Relaxed structures: Pca21 HfO2(110) on R-3m CdCN2(01-12)

1 cell of HfO2(110) on 2 of CdCN2(01-12), with [001] along [01-1-1]; the film is strained by +4.7% and −2.4% in the plane and −0.4% along its normal. The learned potential PET-MAD placed the film on the substrate, for up to three pairs of terminations. DFT then relaxed up to 6 Å on each side of the interface, with the rest of the substrate held and the rest of the film rigid, and the same atoms of each slab alone.

The interface (14 C, 14 Cd, 20 Hf, 28 N and 40 O atoms), relaxed in r2SCAN+rVV10:
116
Lattice="0 5.2726 0 -7.0657 0 0 0 0 50.4" pbc="T T F"
N -5.296 1.879 7.187
N -1.763 1.879 7.187
C -5.296 0.704 7.499
C -1.764 0.704 7.499
Cd -7.062 3.27 7.586
Cd -3.53 3.27 7.586
N -5.297 4.783 7.836
N -1.764 4.783 7.836
N -3.534 3.132 9.938
N -0.001 3.132 9.938
C -3.533 1.978 10.346
C 0 1.978 10.346
Cd -5.3 4.621 10.275
Cd -1.767 4.621 10.275
N -7.065 0.822 10.753
N -3.532 0.822 10.753
N -5.299 4.309 12.636
N -1.766 4.309 12.636
Cd -3.533 0.538 13.111
Cd 0 0.538 13.111
C -5.299 3.175 13.111
C -1.766 3.175 13.111
N -5.299 2.04 13.587
N -1.766 2.04 13.587
N -3.533 0.22 15.457
N 0 0.22 15.457
Cd -5.299 1.722 15.933
Cd -1.766 1.722 15.933
C -3.533 4.358 15.933
C 0 4.358 15.933
N -3.533 3.224 16.409
N 0 3.224 16.409
N -5.299 1.403 18.278
N -1.766 1.403 18.278
C -5.299 0.269 18.754
C -1.766 0.269 18.754
Cd -3.533 2.905 18.754
Cd 0 2.905 18.754
N -5.299 4.407 19.23
N -1.766 4.407 19.23
N -3.524 2.598 21.103
N -0.004 2.603 21.102
Cd -5.295 4.135 21.532
C -3.516 1.465 21.58
C -0.011 1.473 21.589
Cd -1.762 4.119 21.564
N -3.511 0.333 22.058
N -0.013 0.345 22.074
N -5.314 3.824 23.825
N -1.77 3.736 23.923
C -1.771 2.592 24.342
C -5.277 2.689 24.279
Cd -7.023 5.18 24.462
Cd -3.537 5.194 24.461
N -1.764 1.45 24.808
N -5.228 1.571 24.765
O -4.068 5.179 26.634
O -6.875 0.281 26.732
O -6.984 2.85 26.663
Hf -5.241 1.574 27.035
Hf -1.508 1.576 27.036
O -3.334 2.541 27.182
O -1.843 5.047 27.981
Hf -7.021 4.211 28.357
Hf -3.642 4.25 28.457
O -5.372 2.921 28.714
O -5.3 0.307 28.776
O -1.087 2.415 28.827
O -3.284 2.916 30.181
O -0.473 4.974 30.229
O -3.173 0.276 30.3
Hf -4.931 1.6 30.468
Hf -1.541 1.578 30.622
O -6.702 2.345 31.073
O -5.244 4.991 31.544
Hf -3.351 4.23 32.015
Hf -7.011 4.226 32.15
O -1.717 2.907 32.293
O -1.607 0.28 32.399
O -4.394 2.344 32.365
O -6.664 2.921 33.801
O -3.881 4.969 33.834
O -6.553 0.277 33.906
Hf -1.251 1.588 34.05
Hf -4.908 1.592 34.181
O -3.021 2.35 34.668
O -1.573 4.996 35.134
Hf -6.741 4.23 35.618
Hf -3.335 4.226 35.753
O -5.106 2.907 35.896
O -4.997 0.28 36.002
O -0.718 2.344 35.968
O -2.988 2.921 37.404
O -0.205 4.969 37.437
O -2.877 0.277 37.509
Hf -4.641 1.588 37.653
Hf -1.232 1.592 37.783
O -6.411 2.35 38.271
O -4.952 4.99 38.746
Hf -3.042 4.204 39.169
Hf -6.747 4.245 39.322
O -1.413 2.917 39.493
O -1.322 0.276 39.628
O -4.115 2.329 39.582
O -6.336 2.956 40.997
O -3.506 5.024 41.004
O -6.298 0.294 41.104
Hf -0.947 1.634 41.437
Hf -4.639 1.602 41.473
O -2.76 2.418 41.802
Hf -6.399 4.18 42.693
Hf -3.11 4.239 42.741
O -1.271 5.231 42.723
O -4.776 2.966 43.036
O -0.547 2.674 43.139
O -4.673 0.191 43.196

The strained slab of Pca21 HfO2(110) alone (20 Hf and 40 O atoms), relaxed in r2SCAN+rVV10:
60
Lattice="0 5.2726 0 -7.0657 0 0 0 0 30.24" pbc="T T F"
O -7.011 2.821 6.83
O -4.035 0.049 6.89
O -6.883 0.321 6.997
Hf -5.269 1.537 7.334
Hf -1.504 1.587 7.282
O -3.326 2.599 7.326
O -1.836 5.051 8.23
Hf -7.029 4.231 8.553
Hf -3.648 4.272 8.597
O -5.373 2.927 8.924
O -5.323 0.315 9.031
O -1.092 2.372 9.02
O -3.274 2.921 10.393
O -0.479 4.956 10.447
O -3.18 0.286 10.532
Hf -4.919 1.613 10.702
Hf -1.553 1.574 10.852
O -6.71 2.345 11.283
O -5.247 4.998 11.776
Hf -3.353 4.233 12.234
Hf -7.013 4.229 12.369
O -1.719 2.91 12.512
O -1.609 0.283 12.618
O -4.395 2.347 12.584
O -6.666 2.924 14.02
O -6.554 0.279 14.125
O -3.882 4.972 14.053
Hf -1.253 1.591 14.269
Hf -4.91 1.595 14.4
O -3.023 2.353 14.887
O -1.574 4.998 15.353
Hf -6.742 4.233 15.837
Hf -3.336 4.229 15.972
O -5.108 2.91 16.114
O -4.998 0.283 16.221
O -0.719 2.347 16.187
O -2.989 2.924 17.623
O -2.878 0.279 17.728
O -0.206 4.972 17.656
Hf -4.642 1.591 17.872
Hf -1.233 1.595 18.002
O -6.412 2.353 18.49
O -4.954 4.992 18.965
Hf -3.043 4.207 19.387
Hf -6.748 4.248 19.541
O -1.415 2.92 19.712
O -1.324 0.278 19.847
O -4.116 2.332 19.801
O -6.338 2.958 21.216
O -3.507 5.027 21.223
O -6.299 0.297 21.323
Hf -4.641 1.605 21.692
Hf -0.949 1.637 21.656
O -2.762 2.421 22.021
Hf -6.401 4.183 22.912
O -1.273 5.234 22.942
Hf -3.112 4.242 22.96
O -4.777 2.969 23.255
O -4.675 0.194 23.415
O -0.549 2.676 23.358

The interface (14 C, 14 Cd, 20 Hf, 28 N and 40 O atoms), relaxed in r2SCAN+rVV10:
116
Lattice="0 5.2726 0 -7.0657 0 0 0 0 50.4" pbc="T T F"
N -5.296 1.879 6.82
N -1.763 1.879 6.82
C -5.296 0.704 7.133
C -1.764 0.704 7.133
Cd -7.062 3.27 7.219
Cd -3.53 3.27 7.219
N -5.297 4.783 7.47
N -1.764 4.783 7.47
N -3.534 3.132 9.572
N -0.001 3.132 9.572
Cd -5.3 4.621 9.908
Cd -1.767 4.621 9.908
C -3.533 1.978 9.979
C 0 1.978 9.979
N -7.065 0.822 10.386
N -3.532 0.822 10.386
N -5.299 4.309 12.269
N -1.766 4.309 12.269
Cd -3.533 0.538 12.745
Cd 0 0.538 12.745
C -5.299 3.175 12.745
C -1.766 3.175 12.745
N -5.299 2.04 13.221
N -1.766 2.04 13.221
N -3.533 0.22 15.09
N 0 0.22 15.09
Cd -5.299 1.722 15.566
Cd -1.766 1.722 15.566
C -3.533 4.358 15.566
C 0 4.358 15.566
N -3.533 3.224 16.042
N 0 3.224 16.042
N -5.299 1.403 17.912
N -1.766 1.403 17.912
C -5.299 0.269 18.388
C -1.766 0.269 18.388
Cd -3.533 2.905 18.388
Cd 0 2.905 18.388
N -5.299 4.407 18.863
N -1.766 4.407 18.863
N -3.535 2.562 20.72
N 0 2.563 20.735
C -7.057 1.432 21.216
C -3.545 1.43 21.205
Cd -5.289 4.079 21.185
Cd -1.779 4.102 21.169
N -7.049 0.3 21.697
N -3.554 0.305 21.694
N -5.283 3.661 23.522
N -1.804 3.748 23.467
C -1.811 2.603 23.895
C -5.268 2.524 23.967
Cd -7.051 5.13 24.03
Cd -3.527 5.09 24.148
N -1.802 1.47 24.357
N -5.254 1.398 24.465
O -0.328 5.2 26.183
O -3.497 2.872 26.412
O -3.467 0.262 26.479
O -6.91 2.586 26.529
Hf -1.698 1.497 26.592
Hf -5.067 1.674 26.701
Hf -7.049 4.114 27.947
O -5.62 0.327 28.147
O -1.763 2.925 28.105
Hf -3.422 4.275 28.216
O -1.54 0.27 28.296
O -5.145 3.023 28.398
O -3.623 0.881 29.368
Hf -1.744 1.635 29.924
Hf -5.459 1.54 30.028
O -0.064 2.977 30.049
O -2.964 3.529 30.166
O -0.035 0.372 30.315
O -5.105 2.889 31.634
O -4.994 0.261 31.739
O -2.322 0.84 31.667
Hf -6.758 4.221 31.883
Hf -3.349 4.218 32.014
O -1.463 3.459 32.501
O -0.014 0.814 32.967
Hf -5.182 1.579 33.451
Hf -1.776 1.583 33.586
O -3.548 2.903 33.728
O -3.438 0.257 33.835
O -6.225 3.465 33.801
O -1.429 2.889 35.237
O -1.318 0.261 35.342
O -5.712 0.84 35.27
Hf -3.082 4.221 35.486
Hf -6.739 4.218 35.616
O -4.852 3.459 36.104
O -3.404 0.814 36.57
Hf -1.506 1.579 37.054
Hf -5.166 1.583 37.189
O -6.937 2.903 37.331
O -6.827 0.257 37.438
O -2.548 3.465 37.404
O -4.818 2.895 38.837
O -4.702 0.262 38.945
O -2.026 0.835 38.884
Hf -6.476 4.232 39.059
Hf -3.009 4.255 39.189
O -1.145 3.492 39.76
O -6.808 0.836 40.163
Hf -4.891 1.577 40.647
Hf -1.415 1.586 41.003
O -3.223 2.884 40.953
O -5.857 3.534 40.998
O -3.15 0.276 41.074
O -5.495 0.925 42.404
Hf -2.724 4.15 42.515
O -1.119 0.197 42.619
O -1.099 2.925 42.581
Hf -6.282 4.425 42.669
O -4.464 3.941 43.472

The strained slab of Pca21 HfO2(110) alone (20 Hf and 40 O atoms), relaxed in r2SCAN+rVV10:
60
Lattice="0 5.2726 0 -7.0657 0 0 0 0 32" pbc="T T F"
O -0.385 1.006 7.08
Hf -5.63 1.472 7.874
O -3.73 2.535 7.945
Hf -2.124 1.214 8.031
O -3.757 5.265 7.972
O -6.395 3.26 8.151
O -1.69 2.608 9.466
Hf -3.436 3.915 9.544
O -6.069 0.607 9.553
O -1.623 5.217 9.587
Hf -7.025 3.909 9.893
O -5.108 3.192 10.4
O -3.698 0.583 10.77
Hf -1.826 1.313 11.347
Hf -5.436 1.296 11.481
O -0.145 2.596 11.601
O -2.811 3.19 11.651
O -0.035 5.233 11.71
O -2.299 0.54 13.134
O -5.082 2.588 13.101
O -4.971 5.233 13.206
Hf -6.736 3.921 13.35
Hf -3.326 3.917 13.481
O -1.44 3.159 13.968
O -7.057 0.513 14.434
Hf -5.159 1.279 14.918
Hf -1.753 1.283 15.053
O -3.525 2.602 15.196
O -6.202 3.165 15.268
O -3.415 5.229 15.302
O -5.689 0.54 16.737
O -1.406 2.588 16.704
O -1.295 5.233 16.809
Hf -3.059 3.921 16.953
Hf -6.716 3.917 17.084
O -4.829 3.159 17.571
O -3.381 0.513 18.037
Hf -1.483 1.279 18.521
Hf -5.143 1.283 18.656
O -6.914 2.602 18.799
O -2.525 3.165 18.871
O -6.804 5.229 18.905
O -4.795 2.594 20.304
O -2.003 0.534 20.351
O -4.679 5.234 20.412
Hf -6.453 3.932 20.526
Hf -2.986 3.955 20.656
O -1.122 3.192 21.227
O -6.785 0.536 21.63
Hf -4.868 1.276 22.114
O -3.2 2.583 22.42
Hf -1.392 1.285 22.47
O -5.834 3.234 22.465
O -3.127 5.248 22.542
O -5.472 0.625 23.871
O -1.075 2.624 24.049
Hf -2.701 3.849 23.983
Hf -6.259 4.124 24.137
O -1.097 5.169 24.086
O -4.441 3.64 24.939
